Relaxed structures from a DFT study of an N vacancy near the interface of SiO2 on GaN(1-100)

They can include metastable forms and reference structures, such as a clean host or a free molecule. Learned potentials proposed many of the starting structures, and made any amorphous part.

A periodic cell (Ga80H4N79O70Si35, charge -3), relaxed in HSE06:
268
Lattice="12.7344 0 0 0 10.3688 0 -0.7418 0.9081 25.2844" pbc="T T T"
N 10.89 4.72 0.408
Ga 10.908 2.739 0.613
N 4.501 4.969 0.563
Ga 1.389 8.056 0.625
N 10.84 9.897 0.645
N 1.442 10.03 0.602
Ga 1.373 2.797 0.685
N 7.74 4.705 0.676
N 1.364 4.753 0.67
Ga 10.911 7.949 0.668
Ga 7.712 8.004 0.73
Ga 4.564 8.053 0.814
N 4.603 9.974 0.881
N 7.678 9.941 0.973
Ga 4.607 2.949 1.065
Ga 7.709 2.773 1.277
Ga 12.507 0.253 1.501
Ga 12.469 5.424 1.477
N 12.501 2.193 1.581
Ga 9.32 5.372 1.565
Ga 2.954 5.481 1.586
N 12.536 7.379 1.587
Ga 2.99 0.28 1.72
N 2.839 2.191 1.702
Ga 6.128 5.357 1.651
N 6.148 7.33 1.694
N 9.354 7.312 1.651
N 2.903 7.421 1.665
Ga 9.32 0.21 1.757
N 9.524 2.12 1.755
Ga 6.13 0.338 2.01
Ga 6.075 2.69 3.006
Ga 12.509 2.806 3.417
N 9.36 4.743 3.429
N 2.949 4.788 3.432
N 12.499 4.776 3.356
Ga 12.526 8.001 3.427
N 12.525 9.963 3.383
Ga 2.993 2.818 3.489
Ga 9.332 2.772 3.539
N 6.143 4.813 3.508
Ga 6.161 7.887 3.544
Ga 9.345 7.947 3.485
Ga 2.945 8.004 3.5
N 2.957 9.949 3.526
N 9.362 9.89 3.554
N 6.161 9.773 3.74
Ga 1.353 5.408 4.327
Ga 10.935 5.394 4.342
Ga 1.359 0.244 4.366
Ga 4.573 0.23 4.435
Ga 10.954 0.22 4.379
N 1.349 2.193 4.4
N 4.554 2.163 4.427
N 10.981 2.167 4.437
Ga 7.745 5.337 4.374
Ga 4.556 5.376 4.378
N 4.503 7.327 4.444
N 7.793 7.292 4.449
N 10.967 7.346 4.406
N 1.345 7.362 4.418
Ga 7.755 0.204 4.464
N 7.821 2.109 4.504
Ga 1.372 2.818 6.209
Ga 4.589 2.807 6.202
Ga 7.758 2.786 6.238
Ga 10.938 2.806 6.236
N 1.362 4.778 6.204
N 10.941 4.767 6.218
Ga 1.373 8.002 6.238
Ga 4.546 7.998 6.241
Ga 7.759 7.978 6.242
Ga 10.954 7.992 6.228
N 10.955 9.945 6.243
N 1.365 9.957 6.228
N 7.767 4.746 6.261
N 4.556 4.763 6.258
N 4.54 9.942 6.297
N 7.771 9.916 6.324
N 2.964 2.184 7.146
Ga 2.959 5.411 7.12
Ga 6.165 5.396 7.126
Ga 9.352 5.395 7.141
Ga 12.52 5.412 7.136
Ga -0.205 10.595 7.149
Ga 2.954 10.602 7.143
Ga 6.152 10.58 7.145
N -0.208 2.179 7.176
N 6.163 2.166 7.184
N 9.369 2.175 7.22
N 6.144 7.348 7.173
N 9.373 7.347 7.173
N -0.196 7.364 7.215
N 2.948 7.365 7.212
Ga 9.361 10.594 7.151
Ga 2.969 2.825 8.943
Ga -0.219 2.826 8.976
Ga 6.167 2.826 8.973
Ga 9.348 2.822 9.018
N -0.218 4.784 9.005
N 2.954 4.784 8.982
N 6.171 4.78 9.003
N 9.359 4.773 9.016
Ga -0.18 8.008 9.043
Ga 2.958 8.015 9.038
Ga 6.144 8.001 8.982
Ga 9.371 8.005 8.973
N 6.146 9.949 9
N -0.203 9.956 9.004
N 2.954 9.96 9
N 9.36 9.958 9.011
N 1.377 2.173 9.869
N 4.567 2.176 9.874
Ga 1.374 5.446 9.897
Ga 4.56 5.43 9.858
Ga 7.768 5.396 9.918
Ga 10.932 5.406 9.941
N 7.765 7.349 9.866
Ga 1.382 10.577 9.923
Ga 4.552 10.585 9.891
Ga 7.739 10.614 9.86
Ga 10.949 10.604 9.902
N 7.742 2.202 9.964
N 10.942 2.194 9.961
N 4.549 7.381 9.984
N 10.957 7.359 9.96
N 1.403 7.392 10.087
Ga 1.382 2.869 11.628
Ga 7.772 8.034 11.631
Ga 4.555 2.844 11.651
N 1.363 4.833 11.724
N 4.563 4.801 11.679
N 4.532 9.956 11.731
N 7.722 9.977 11.677
N 10.952 9.953 11.735
Ga 7.718 2.83 11.8
Ga 10.945 2.846 11.775
N 7.79 4.774 11.803
N 10.909 4.795 11.815
Ga 4.578 8.021 11.824
Ga 10.957 8.006 11.761
N 1.386 9.931 11.763
Ga 1.409 8.01 11.989
N 2.954 2.23 12.524
N -0.156 2.148 12.623
N 9.34 2.146 12.647
Ga 2.988 5.408 12.644
Ga 6.149 5.374 12.637
N 6.252 7.333 12.612
N 9.32 7.425 12.65
Ga 9.325 10.582 12.581
N 6.092 2.14 12.726
Ga -0.211 5.368 12.743
Ga -0.198 10.544 12.686
Ga 6.134 10.543 12.652
Ga 2.962 10.614 12.706
Ga 9.343 5.443 12.799
N -0.241 7.324 12.91
N 3.109 7.367 13.104
H 9.364 2.414 13.629
Si 0.049 2.767 14.242
Si 2.901 2.864 14.156
O 2.893 4.448 14.154
O 5.985 4.413 14.178
Si 6.376 7.97 14.246
Si 9.218 8.186 14.244
O 6.101 9.54 14.187
O 9.165 9.779 14.187
H 2.877 10.304 14.195
Si 5.757 2.842 14.315
O -0.179 4.345 14.258
O -0.227 9.618 14.272
Si 12.148 8.08 14.501
O 9.46 5.068 14.594
O 1.517 2.312 14.794
O 4.277 2.36 14.825
Si 3.639 7.485 14.862
O 7.832 7.613 14.891
O 10.604 7.767 14.938
O 5.217 7.09 14.954
O 11.665 1.939 15.063
O 6.676 2.178 15.434
O 3.685 8.919 15.665
O 2.847 6.459 15.825
O 0.154 7.39 15.755
Si 9.354 4.742 16.158
O 7.89 4.179 16.512
Si 11.359 2.32 16.594
O 10.366 3.557 16.584
Si 7.253 2.75 16.821
O 8.232 1.54 17.172
O 0.011 2.753 17.28
O 9.617 5.891 17.261
Si 3.896 9.167 17.266
O 10.758 1.057 17.394
Si 0.097 7.595 17.369
Si 2.786 6.422 17.452
O 0.406 9.168 17.575
O 2.794 10.301 17.626
O 1.247 6.593 17.917
O 3.63 7.713 17.939
O 6.255 3.014 18.043
O 5.28 9.633 17.985
O 3.417 5.099 18.12
Si 9.358 1.121 18.206
O 11.486 7.302 18.187
Si 1.449 9.993 18.475
Si 10.118 6.565 18.636
Si 0.439 2.517 18.817
O 9.011 10.065 18.793
O 0.816 0.973 19.041
O 1.672 3.456 19.094
O 8.943 7.558 19.117
O 9.446 2.277 19.327
Si 3.106 4.071 19.346
O 4.171 2.874 19.438
Si 5.754 2.604 19.517
Si 5.624 9.886 19.581
O 1.862 9.017 19.661
O 6.064 1.053 19.768
O 11.979 2.951 19.785
Si 8.549 8.938 19.837
O 10.436 5.641 19.94
O 6.93 9.013 20.023
Si 10.615 2.417 20.448
O 4.299 9.663 20.496
O 6.459 3.418 20.716
O 3.07 4.786 20.771
Si 2.935 8.823 20.841
O 10.898 0.924 20.945
O 3.433 7.313 20.863
O 8.176 5.345 21.14
O 5.475 5.763 21.22
O 9.418 9.132 21.193
Si 9.775 5.118 21.348
O 10.108 3.533 21.48
Si 3.886 5.94 21.532
Si 6.718 4.774 21.569
O 12.038 9.018 21.8
Si 10.697 9.942 21.82
O 2.042 9.164 22.121
O 10.385 5.799 22.701
Si 0.577 9.307 22.816
O 3.41 5.9 23.066
O 0.321 10.885 23.129
O 6.751 4.606 23.166
O 10.434 10.475 23.296
O 8.273 6.551 23.846
O 8.146 0.86 23.891
O 2.634 0.988 23.877
O 5.618 6.74 24.007
O 5.409 11.2 23.957
Si 9.862 6.474 24.116
O 0.557 8.43 24.155
Si 9.704 1.093 24.326
Si 1.087 1.315 24.293
O 0.702 2.86 24.348
Si 6.904 5.821 24.257
Si 4.029 6.699 24.344
O 10.128 2.634 24.355
O 10.392 7.949 24.363
O 3.58 8.225 24.44
H 7.062 8.673 24.5
Si 4.012 1.369 24.637
Si 6.805 1.274 24.706
O 4.024 2.953 24.769
O 6.821 2.832 24.96
H 0.662 6.003 24.994

A periodic cell (Ga160H8N159O140Si70, charge +3), relaxed in HSE06:
537
Lattice="12.7344 10.3688 0 -12.7344 10.3688 0 -0.7418 0.9081 25.2844" pbc="T T T"
N -1.822 4.717 0.406
Ga -8.61 13.446 0.375
N -1.822 15.113 0.434
O -5.914 12.027 0.492
Ga -1.856 2.744 0.582
N 4.531 4.9 0.588
Ga -4.921 7.896 0.627
Ga -1.774 7.968 0.622
Ga 1.394 8.085 0.618
N -1.85 9.947 0.621
N 10.846 9.913 0.644
N -11.276 10.068 0.601
N 1.481 10.064 0.635
Ga -1.633 13.176 0.609
N 4.586 15.228 0.627
Ga -1.792 18.339 0.639
Ga 1.389 18.436 0.592
Ga 1.295 2.812 0.69
N -5.006 4.63 0.696
N 1.391 4.764 0.666
Ga 7.737 8.043 0.689
Ga 1.47 13.193 0.701
N -5.014 15.014 0.72
N 1.412 15.144 0.672
Ga -8.202 8.028 0.77
Ga 4.554 8.101 0.801
N 4.622 10.037 0.822
N -8.102 10.051 0.806
Ga 4.613 13.264 0.796
N -4.929 9.82 0.95
N 7.69 9.997 0.892
Ga 7.733 13.084 0.938
Ga -4.659 13.225 0.891
Ga -0.236 0.242 1.506
Ga -3.368 5.35 1.543
Ga -0.266 5.455 1.474
Ga -0.171 10.64 1.526
Ga -0.213 15.836 1.491
N -0.257 2.193 1.582
Ga -6.555 5.427 1.644
Ga 6.134 5.446 1.64
Ga 2.921 5.55 1.612
N -3.346 7.3 1.613
N -0.18 7.407 1.589
N -9.75 12.635 1.635
N -0.134 12.587 1.627
Ga -3.337 15.818 1.565
Ga 2.985 15.862 1.598
N -3.386 17.727 1.624
N -0.18 17.78 1.585
N -6.557 7.402 1.652
N 6.152 7.364 1.68
N 2.929 7.461 1.668
Ga 9.338 10.598 1.716
Ga -9.76 10.666 1.682
Ga 3.006 10.681 1.709
N -3.192 12.504 1.688
N 9.4 12.541 1.721
N 3.02 12.627 1.702
N 2.922 17.815 1.659
Ga -6.531 10.274 1.809
Ga -3.306 10.534 1.752
Ga 6.149 10.663 1.829
N 6.123 12.597 1.832
N -0.221 4.802 3.342
Ga -0.229 2.842 3.425
N -3.372 4.784 3.415
N 2.975 4.836 3.418
Ga -0.192 8.023 3.432
N -0.189 9.989 3.385
N -3.368 15.155 3.399
N -0.214 15.181 3.356
N 2.982 15.203 3.434
Ga -0.196 18.397 3.429
N -0.202 20.358 3.374
Ga -3.358 2.83 3.523
Ga 2.964 2.897 3.468
Ga -6.559 7.946 3.536
Ga -9.789 8.036 3.495
Ga -3.359 7.956 3.462
Ga 6.164 8.025 3.522
Ga 9.361 8.009 3.472
Ga 2.949 8.058 3.51
N -3.348 9.932 3.539
N -9.759 10.008 3.477
N 2.982 10.005 3.508
N 9.354 9.954 3.519
Ga -3.292 13.22 3.52
Ga -0.174 13.221 3.453
Ga 2.991 13.243 3.521
N -6.577 15.154 3.458
N 6.164 15.198 3.487
N -6.569 9.971 3.616
N 6.155 9.964 3.598
Ga 6.16 13.24 3.609
Ga -6.564 13.328 3.885
N 1.382 2.224 4.348
Ga 1.345 5.45 4.349
N -1.765 2.194 4.409
Ga -4.949 5.418 4.396
Ga -1.781 5.426 4.356
Ga 4.523 5.479 4.405
N -8.187 7.406 4.412
N -4.951 7.375 4.413
N -1.763 7.377 4.388
N 1.369 7.396 4.407
N 4.552 7.401 4.415
N 7.768 7.378 4.406
Ga -11.381 10.632 4.371
Ga -1.734 10.596 4.409
Ga 1.375 10.636 4.391
Ga 10.964 10.608 4.388
N -8.181 12.572 4.39
N -4.934 12.552 4.369
N -1.748 12.559 4.41
N 1.386 12.591 4.4
N 7.782 12.573 4.445
Ga -4.927 15.826 4.385
Ga -1.762 15.813 4.361
Ga 1.371 15.818 4.355
Ga 4.555 15.817 4.41
N -1.774 17.755 4.382
N 1.366 17.771 4.404
Ga -8.202 10.604 4.455
Ga -4.926 10.575 4.46
Ga 4.556 10.637 4.468
Ga 7.773 10.616 4.456
N 4.557 12.59 4.464
Ga -1.79 2.837 6.244
Ga 1.364 2.845 6.21
N -4.963 4.795 6.229
N -1.788 4.794 6.196
N 1.373 4.798 6.181
N 4.569 4.792 6.212
Ga -1.766 8.01 6.244
N -11.36 9.985 6.199
N -1.768 9.967 6.23
N 1.38 9.981 6.217
N 10.955 9.971 6.217
Ga 1.383 13.217 6.241
N -4.967 15.15 6.199
N -1.791 15.162 6.193
N 1.372 15.173 6.193
N 4.567 15.178 6.237
Ga -1.773 18.389 6.24
Ga -8.182 8.02 6.273
Ga -4.962 8.008 6.268
Ga 1.38 8.028 6.258
Ga 4.555 8.033 6.275
Ga 7.764 8.024 6.263
N -8.181 9.98 6.257
N -4.963 9.971 6.266
N 4.556 9.977 6.272
N 7.765 9.969 6.267
Ga -8.194 13.217 6.297
Ga -4.935 13.208 6.3
Ga -1.769 13.209 6.25
Ga 4.565 13.221 6.287
Ga 7.774 13.208 6.278
Ga 1.375 18.396 6.253
N -0.203 2.197 7.14
Ga 2.953 5.44 7.14
N -9.78 12.563 7.125
N -6.562 12.568 7.125
Ga -6.562 15.804 7.149
Ga 2.959 15.809 7.147
N -3.367 17.744 7.146
Ga -6.561 5.432 7.158
Ga -3.369 5.424 7.162
Ga -0.21 5.431 7.153
N -6.577 7.388 7.157
N -3.359 7.379 7.153
N -0.187 7.382 7.199
N 2.964 7.387 7.192
N 6.157 7.378 7.155
Ga -9.787 10.605 7.165
Ga -6.576 10.602 7.163
Ga -3.353 10.597 7.169
Ga -0.189 10.609 7.174
Ga 2.96 10.617 7.174
Ga 6.159 10.616 7.17
Ga 9.368 10.611 7.162
N -3.363 12.559 7.167
N -0.202 12.566 7.156
N 2.965 12.572 7.152
N 6.173 12.572 7.164
N 9.364 12.567 7.178
Ga -3.367 15.799 7.157
Ga -0.207 15.804 7.156
N -0.194 17.755 7.194
N 2.959 17.764 7.192
Ga -0.203 20.979 7.16
Ga -0.219 2.835 8.979
N -3.376 4.786 8.992
N -0.214 4.792 8.982
N 2.962 4.791 8.956
Ga -6.587 8.013 9.011
Ga -3.357 8.012 8.997
Ga 6.148 8.016 9.009
N -9.775 9.971 8.981
N -6.585 9.968 8.971
N -3.376 9.971 8.987
N -0.198 9.964 8.992
N 2.961 9.969 8.989
N 6.15 9.964 8.978
N 9.358 9.971 8.982
Ga -9.772 13.204 8.972
Ga -6.563 13.209 8.992
Ga -3.384 13.202 9.031
Ga -0.216 13.206 8.992
Ga 2.968 13.207 8.982
Ga 6.172 13.211 9.001
Ga 9.348 13.203 9.027
N -3.38 15.15 8.983
N -6.558 15.158 8.972
N -0.22 15.162 8.985
N 2.958 15.166 8.967
N 6.175 15.165 8.986
Ga -3.36 18.386 8.991
N -0.201 20.334 8.981
Ga -0.172 8.015 9.065
Ga 2.962 8.026 9.063
Ga -0.177 18.386 9.061
Ga 2.958 18.392 9.063
N 1.374 2.175 9.848
N -1.793 2.198 9.931
Ga -4.961 5.404 9.94
Ga 4.563 5.438 9.873
Ga 1.374 5.453 9.908
N -4.966 7.359 9.855
N -1.775 7.365 9.947
N 7.768 7.354 9.851
Ga -11.354 10.577 9.938
Ga -8.181 10.589 9.908
Ga -4.993 10.619 9.877
Ga -1.781 10.604 9.917
Ga 1.386 10.579 9.945
Ga 4.557 10.593 9.912
Ga 7.742 10.623 9.876
Ga 10.95 10.607 9.911
N 1.374 12.545 9.861
N -8.162 12.552 9.85
N -4.992 12.577 9.937
N -1.797 12.566 9.934
N 4.572 12.553 9.865
N 7.747 12.579 9.947
Ga -4.962 15.773 9.938
Ga 1.373 15.822 9.911
Ga 4.562 15.808 9.878
N -1.78 17.733 9.943
Ga -1.799 5.41 9.953
N -8.18 7.391 9.971
N 4.557 7.386 9.969
Ga -1.802 15.78 9.954
N 1.407 7.397 10.072
N 1.402 17.767 10.07
Ga 1.374 2.866 11.635
Ga -4.963 8.029 11.648
Ga 7.774 8.03 11.644
Ga 1.376 13.233 11.645
N 1.363 4.828 11.708
N 4.565 4.795 11.666
N -1.785 9.948 11.722
N 10.95 9.947 11.718
N -8.201 9.954 11.718
N -5.014 9.975 11.667
N 4.535 9.953 11.722
N 7.723 9.973 11.666
Ga -8.177 13.208 11.666
Ga 4.555 13.209 11.671
N 1.359 15.195 11.71
N 4.562 15.166 11.672
Ga -1.79 2.844 11.777
N -4.947 4.772 11.791
N -1.824 4.792 11.795
Ga -8.161 8.018 11.847
Ga -1.775 7.999 11.778
Ga 4.578 8.021 11.845
N -11.349 9.926 11.752
N 1.386 9.927 11.759
Ga -5.022 13.197 11.817
Ga -1.792 13.213 11.782
Ga 7.715 13.198 11.818
N -4.946 15.138 11.789
N -1.831 15.16 11.797
Ga -1.777 18.368 11.774
Ga 1.415 8.009 12.023
Ga 1.411 18.376 12.02
N -9.785 12.59 12.502
N 2.95 12.587 12.515
N -0.163 2.139 12.604
Ga 2.986 5.407 12.649
N -6.488 7.327 12.603
N 6.251 7.325 12.599
N -3.415 7.416 12.642
Ga -3.409 10.574 12.592
Ga 9.327 10.577 12.588
N -3.398 12.508 12.632
N -0.167 12.51 12.614
N 9.341 12.51 12.632
Ga -6.587 15.739 12.65
Ga 2.983 15.769 12.649
N -3.415 17.783 12.641
Ga -6.601 10.538 12.667
Ga -0.201 10.541 12.696
Ga 6.137 10.54 12.665
Ga -9.774 10.611 12.711
Ga 2.964 10.608 12.719
N -6.64 12.501 12.725
N 6.093 12.502 12.719
Ga -0.213 15.732 12.748
Ga 6.146 15.739 12.652
Ga -0.201 20.906 12.694
Ga -3.391 5.436 12.806
Ga -0.212 5.363 12.75
Ga -3.392 15.804 12.817
N -0.241 7.318 12.903
N -0.245 17.684 12.9
N 3.103 7.365 13.093
N 3.095 17.727 13.089
H -3.368 12.78 13.615
H 9.371 12.78 13.615
O 2.881 4.438 14.141
Si -9.846 13.223 14.149
O 2.881 14.804 14.144
Si 0.036 2.75 14.24
O -0.19 4.328 14.242
Si 6.372 7.956 14.248
O -6.647 9.526 14.181
O 6.092 9.524 14.177
O -3.584 9.764 14.182
O 9.154 9.768 14.179
H -9.846 10.276 14.191
H 2.892 10.263 14.199
Si 0.035 13.128 14.247
Si 2.892 13.22 14.16
O -0.184 14.707 14.244
O -6.748 14.765 14.171
O 5.982 14.767 14.172
Si -3.523 18.545 14.248
Si -6.369 7.957 14.253
Si -3.524 8.172 14.251
O -0.233 9.608 14.263
Si -6.988 13.2 14.335
Si 5.753 13.198 14.327
O -0.221 19.967 14.26
Si -0.59 8.072 14.512
Si -0.591 18.434 14.511
O -3.271 5.027 14.575
O -3.273 15.395 14.591
O 1.507 2.289 14.768
O -8.474 12.709 14.802
O 1.504 12.66 14.776
O 4.27 12.71 14.81
O -7.537 7.072 14.933
O 5.208 7.064 14.927
Si 3.636 7.48 14.879
O -4.912 7.591 14.88
O 7.827 7.591 14.878
O -2.134 7.748 14.928
Si 3.619 17.833 14.875
O -2.137 18.119 14.927
O -1.074 1.909 15.05
O -1.093 12.313 15.062
O 6.663 12.518 15.435
O -6.114 12.527 15.479
O -9.083 8.9 15.662
O 3.699 8.904 15.689
O 2.841 6.445 15.821
O 0.156 7.383 15.755
O 2.833 16.799 15.826
O 0.137 17.729 15.757
Si -3.377 4.7 16.144
Si -3.386 15.085 16.165
O -4.841 4.139 16.494
O -4.845 14.503 16.502
Si -1.377 2.278 16.59
O -2.364 3.52 16.572
Si -1.374 12.677 16.608
O -2.342 13.938 16.624
Si -5.488 13.088 16.85
Si 7.256 13.083 16.821
O -3.111 5.858 17.233
O -4.514 11.864 17.16
O 8.219 11.858 17.163
O 0.012 2.707 17.28
Si -8.887 9.145 17.266
Si 3.895 9.142 17.298
O 0.033 13.056 17.288
O -3.18 16.259 17.257
Si 2.777 6.4 17.449
Si 0.09 7.573 17.373
O -1.982 11.413 17.403
O 10.752 11.388 17.395
Si 0.062 17.922 17.377
Si 2.757 16.762 17.456
O 0.393 9.144 17.598
O -9.995 10.266 17.64
O 0.346 19.5 17.582
O 2.786 10.265 17.662
O 1.24 6.568 17.917
O -9.139 7.69 17.948
O 1.219 16.928 17.92
O 3.634 7.677 17.958
O -7.498 9.625 17.969
O 5.267 9.618 18.036
O 3.403 5.07 18.118
O -6.414 13.368 18.135
O 6.282 13.36 18.062
O 3.386 15.444 18.139
O -1.258 7.282 18.187
Si -3.391 11.443 18.19
Si 9.348 11.46 18.197
O -1.277 17.614 18.207
Si -11.344 9.954 18.477
Si 1.441 9.953 18.501
Si -2.623 6.534 18.605
Si -2.666 16.914 18.631
Si 0.427 2.476 18.819
O -3.726 10.011 18.773
O 9.006 10.054 18.837
Si 0.434 12.835 18.833
O 1.682 3.386 19.119
O -3.817 7.496 19.104
O -11.968 11.296 19.073
O 0.819 11.296 19.104
O 1.638 13.8 19.157
O -3.824 17.904 19.16
Si 3.091 4.052 19.34
O -3.333 12.576 19.35
O 9.435 12.636 19.309
Si 3.091 14.389 19.339
O 4.152 13.19 19.399
Si 5.738 12.956 19.514
O -8.539 13.272 19.513
Si -7.148 9.832 19.557
Si 5.607 9.887 19.621
Si -6.976 12.92 19.567
O 1.859 8.941 19.675
O 1.8 19.337 19.667
O -0.759 2.939 19.794
Si -4.231 8.882 19.785
O -6.722 11.364 19.815
O 6.059 11.418 19.832
O -0.789 13.272 19.776
O -2.305 5.616 19.927
Si 8.519 8.925 19.858
O -2.387 15.962 19.945
O -5.843 8.955 19.986
O 6.906 9.006 20.083
Si -2.138 2.415 20.423
Si -2.148 12.747 20.435
O -8.457 9.568 20.495
O 4.271 9.672 20.548
O 6.392 13.817 20.731
O 3.019 4.816 20.762
Si -9.848 8.785 20.821
O 3.124 15.068 20.797
Si 2.909 8.834 20.876
O -6.282 13.663 20.854
O -1.857 11.278 21.011
O 10.858 11.302 20.977
O 3.291 17.623 20.969
O 3.47 7.348 21.088
O -4.568 5.359 21.17
O -3.405 9.092 21.181
O 9.393 9.11 21.234
O 5.48 16.219 21.22
Si -2.969 5.097 21.312
Si -2.984 15.429 21.349
O -4.602 15.651 21.312
O -7.278 16.018 21.422
O -2.647 3.518 21.482
O -2.652 13.852 21.5
Si 6.69 15.182 21.527
Si 3.882 16.264 21.519
Si 3.854 5.893 21.573
Si -6.034 15.014 21.673
Si -2.177 9.929 21.821
O -0.698 19.386 21.776
Si -2.053 20.297 21.79
O -0.835 9.012 21.926
O -10.694 9.216 22.125
O 1.947 9.213 22.121
O -2.379 5.779 22.703
O -2.373 16.123 22.725
Si 0.496 9.312 22.832
Si 0.564 19.701 22.768
O -12.44 10.924 23.114
O 3.52 16.142 23.111
O 3.403 5.785 23.155
O 0.183 10.879 23.238
O 6.696 15.072 23.159
O 10.516 10.425 23.32
O -2.675 10.499 23.266
O -5.969 14.852 23.354
O 8.203 11.064 23.83
O 2.596 11.26 23.844
O 5.412 11.09 23.885
O -10.116 11.238 23.865
O -7.267 11.225 23.924
O -4.45 6.623 23.96
O -4.462 16.944 23.953
Si -2.843 6.484 24.086
O 5.626 6.759 24.08
Si -2.844 16.847 24.094
O 0.544 18.851 24.142
Si -5.823 5.865 24.241
O -7.083 6.853 24.158
O 0.563 8.43 24.184
O -4.605 11.984 24.153
Si 4.026 6.693 24.321
Si 9.738 11.421 24.277
Si -2.974 11.626 24.334
Si -11.651 11.674 24.262
Si 1.079 11.679 24.289
Si -5.828 16.207 24.25
O -2.632 2.61 24.363
O 0.88 2.892 24.385
O -2.282 7.947 24.357
H -5.606 8.784 24.378
O -2.311 13.075 24.376
O 0.819 13.247 24.39
O -8.752 13.323 24.386
Si 4.057 16.992 24.351
O -2.316 18.31 24.37
O -9.253 8.104 24.485
O 3.539 8.183 24.485
H 7.015 8.691 24.468
Si 6.845 11.561 24.532
Si -8.735 11.716 24.482
Si 4.008 11.685 24.484
O 4.049 13.275 24.54
O 6.937 13.13 24.661
Si -6.002 11.664 24.833
H 0.665 6.022 24.989
H 0.704 16.384 24.99
